Relaxed surfaces of TbLu (P-6m2)

Miller indices refer to the conventional cell with roughly a = 3.6 Å, c = 5.5 Å. A slab's termination, or an adsorbate's site, needn't be the most stable one. Unless it was free, the lattice is the bulk crystal's, which may come from another functional.

A (0001) slab (3 Lu and 3 Tb atoms, net moment 2.9 μB), relaxed in r2SCAN with the first 2 atoms held:
6
Lattice="3.5497 0 0 -1.7748 3.0741 0 0 0 29.629" pbc="T T F"
Tb 0 0 13.39
Lu 0 2.049 16.239
Tb 0 0 7.791
Lu 0 2.049 10.557
Tb 0 0 19.108
Lu 0 2.049 21.923

A (10-11) slab (6 Lu and 6 Tb atoms, net moment 6.3 μB), relaxed in r2SCAN with the first 4 atoms held:
12
Lattice="3.5497 0 0 1.7748 6.4758 0 0 0 29.3593" pbc="T T F"
Lu 3.55 5.579 13.101
Tb 3.55 2.098 13.552
Lu 1.775 4.12 15.807
Tb 1.775 0.638 16.258
Lu 1.775 2.11 7.853
Tb 3.55 5.064 8.138
Lu 3.55 0.553 10.358
Tb 1.775 3.568 10.83
Lu 3.55 2.67 18.504
Tb 1.775 5.634 19
Lu 1.775 1.26 21.073
Tb 3.55 4.127 21.612

A (10-10) slab (5 Lu and 5 Tb atoms, net moment 3.5 μB), relaxed in r2SCAN with the first 4 atoms held:
10
Lattice="3.5497 0 0 0 5.6996 0 0 0 28.7012" pbc="T T F"
Lu 0 2.85 11.789
Tb 0 0 13.838
Lu 1.775 2.85 14.863
Tb 1.775 0 16.912
Tb 0 0 7.699
Lu 1.775 2.85 8.828
Tb 1.775 0 10.688
Lu 0 2.85 17.943
Tb 0 0 19.919
Lu 1.775 2.85 20.833

A (20-21) slab (7 Lu and 7 Tb atoms, net moment 0.9 μB), relaxed in r2SCAN with the first 6 atoms held:
14
Lattice="3.5497 0 0 1.7748 11.8064 0 0 0 24.5316" pbc="T T F"
Tb 3.55 11.006 10.658
Lu 1.775 7.988 10.905
Tb 1.775 4.703 12.142
Lu 3.55 1.684 12.389
Tb 1.775 10.206 13.626
Lu 3.55 7.187 13.874
Tb 3.55 0.056 7.755
Lu 3.55 8.934 8.106
Tb 3.55 5.549 9.171
Lu 1.775 2.455 9.562
Tb 3.55 3.916 15.031
Lu 1.775 0.864 15.235
Tb 3.55 9.276 16.506
Lu 1.775 6.385 16.679

A (10-12) slab (7 Lu and 7 Tb atoms, net moment 4.4 μB), relaxed in r2SCAN with the first 6 atoms held:
14
Lattice="3.5497 0 0 0 8.3837 0 0 0 28.6162" pbc="T T F"
Tb 0 3.875 11.87
Lu 0 7.315 12.566
Tb 1.775 1.62 13.96
Lu 1.775 5.061 14.656
Tb 0 7.75 16.05
Lu 0 2.806 16.746
Tb 0 0.029 7.856
Lu 0 3.479 8.464
Tb 1.775 6.194 9.856
Lu 1.775 1.219 10.452
Tb 1.775 5.427 18.192
Lu 1.775 0.567 18.708
Tb 0 3.112 20.215
Lu 0 6.852 20.666

A (20-23) slab (9 Lu and 9 Tb atoms, net moment 4.5 μB), relaxed in r2SCAN with the first 6 atoms held:
18
Lattice="3.5497 0 0 1.7748 14.6626 0 0 0 25.1388" pbc="T T F"
Tb 3.55 4.431 11.275
Lu 3.55 7.936 11.474
Tb 1.775 10.796 12.47
Lu 1.775 14.3 12.669
Tb 1.775 2.497 13.665
Lu 1.775 6.002 13.864
Tb 1.775 14.649 7.861
Lu 3.55 3.479 8.037
Tb 1.775 6.361 8.887
Lu 1.775 9.99 9.195
Lu 1.775 1.565 10.247
Tb 3.55 12.794 10.181
Tb 3.55 8.876 14.918
Lu 3.55 12.35 14.872
Tb 3.55 0.347 16.003
Lu 3.55 4.134 16.156
Tb 1.775 6.943 17.165
Lu 1.775 10.73 17.171
